Relaxed structures: Ba2Ag6As5

Films of Ba2Ag6As5 with (101) faces were cut to different thicknesses. Each has the bulk's composition, and bare surfaces. Indices refer to the conventional cell of the ordered crystal (I4/mmm). The in-plane lattice was held at the bulk's, and all atoms relaxed.

The (101) surface of Ba2Ag6As5 (I4/mmm), 4.5 Å film, relaxed in PBEsol:
13
Lattice="14.2731 0.0002 0 -0.7135 4.4561 0 0 0 16.9859" pbc="T T F"
Ag 1.751 0.28 6.765
As 2.569 2.697 6.918
Ba 9.879 3.867 7.199
Ag 0.116 2.304 7.819
As 8.179 1.31 8.008
Ag 6.632 3.347 8.31
As 12.846 4.342 8.493
Ag 5.501 0.881 8.675
As 3.953 2.918 8.978
Ag 12.016 1.924 9.167
Ba 2.253 0.361 9.787
As 9.564 1.531 10.068
Ag 10.381 3.947 10.221

The (101) surface of Ba2Ag6As5 (I4/mmm), 4.5 Å film, relaxed in r2SCAN:
13
Lattice="14.4424 -0.008 0 -0.7245 4.525 0 0 0 16.9859" pbc="T T F"
Ag 1.808 0.29 6.751
As 2.62 2.74 6.942
Ba 9.99 3.92 7.187
Ag 0.114 2.339 7.798
As 8.28 1.326 7.979
Ag 6.698 3.393 8.3
As 12.996 4.401 8.493
Ag 5.576 0.893 8.686
As 3.994 2.96 9.007
Ag 12.16 1.947 9.188
Ba 2.284 0.366 9.799
As 9.653 1.546 10.044
Ag 10.465 3.996 10.235

The (101) surface of Ba2Ag6As5 (I4/mmm), 8.9 Å film, relaxed in PBEsol:
26
Lattice="14.2731 0.0002 0 -0.7135 4.4561 0 0 0 21.4408" pbc="T T F"
As 2.395 2.669 6.447
Ag 1.408 0.226 6.718
As 4.746 3.045 7.148
Ag 6.274 1.005 7.419
As 12.641 4.309 7.989
Ba 9.204 3.759 8.198
Ag 0.566 2.376 8.34
Ba 3.462 0.554 9.116
Ag 12.271 1.965 9.216
As 7.578 1.213 9.68
Ag 5.669 3.193 9.688
Ag 0.248 0.04 10.326
As 10.038 1.607 10.509
As 1.381 2.506 10.932
Ag 11.171 4.074 11.114
Ag 5.75 0.921 11.753
As 3.841 2.9 11.761
Ag 13.42 2.149 12.225
Ba 7.957 3.559 12.325
Ag 10.853 1.738 13.101
Ba 2.215 0.355 13.243
As 12.338 4.261 13.451
Ag 5.145 3.109 14.022
As 6.672 1.068 14.293
Ag 10.01 3.888 14.723
As 9.023 1.445 14.994

The (101) surface of Ba2Ag6As5 (I4/mmm), 8.9 Å film, relaxed in r2SCAN:
26
Lattice="14.4424 -0.008 0 -0.7245 4.525 0 0 0 21.4408" pbc="T T F"
As 2.443 2.712 6.428
Ag 1.417 0.227 6.7
As 4.77 3.084 7.164
Ag 6.318 1.012 7.28
As 12.777 4.366 7.976
Ba 9.314 3.812 8.128
Ag 0.582 2.414 8.335
Ba 3.511 0.562 9.118
Ag 12.39 1.984 9.121
As 7.684 1.23 9.595
Ag 5.726 3.237 9.71
Ag 0.247 0.039 10.323
As 10.12 1.62 10.452
As 1.432 2.55 10.989
Ag 11.305 4.131 11.118
Ag 5.826 0.933 11.731
As 3.868 2.94 11.845
Ag 13.604 2.178 12.319
Ba 8.041 3.608 12.323
Ag 10.97 1.756 13.106
Ba 2.238 0.358 13.313
As 12.493 4.321 13.465
Ag 5.234 3.159 14.161
As 6.781 1.086 14.277
Ag 10.135 3.943 14.741
As 9.109 1.459 15.013

The (101) surface of Ba2Ag6As5 (I4/mmm), 13.4 Å film, relaxed in PBEsol:
39
Lattice="14.2731 0.0002 0 -0.7135 4.4561 0 0 0 25.8958" pbc="T T F"
As 2.613 2.704 6.434
Ag 1.634 0.262 6.711
As 4.933 3.075 7.204
Ag 6.474 1.037 7.377
As 12.771 4.33 7.842
Ba 9.094 3.741 8.01
Ag 0.754 2.406 8.336
Ag 12.331 1.974 8.951
Ba 3.668 0.587 9.136
As 7.731 1.238 9.677
Ag 5.904 3.231 9.801
Ag 0.434 0.07 10.196
As 10.118 1.62 10.471
Ag 11.223 4.082 10.512
As 1.527 2.53 10.915
Ag 5.903 0.945 11.726
As 3.988 2.924 11.674
Ag 13.345 2.137 11.83
Ba 8.425 3.634 12.521
As 12.132 4.228 12.948
Ba 2.28 0.365 13.375
Ag 11.633 1.863 14.066
As 6.717 1.076 14.222
Ag 4.802 3.054 14.17
As 9.179 1.47 14.981
As 0.587 2.379 15.425
Ag 13.042 4.374 15.384
Ag 10.271 3.93 15.7
Ag 4.801 0.769 16.095
As 2.974 2.761 16.219
Ba 7.037 3.412 16.76
Ag 12.647 2.025 16.945
Ag 9.951 1.593 17.56
Ba 1.611 0.258 17.886
As 11.493 4.126 18.053
Ag 4.231 2.963 18.518
As 5.773 0.924 18.691
Ag 9.071 3.738 19.185
As 8.092 1.296 19.462
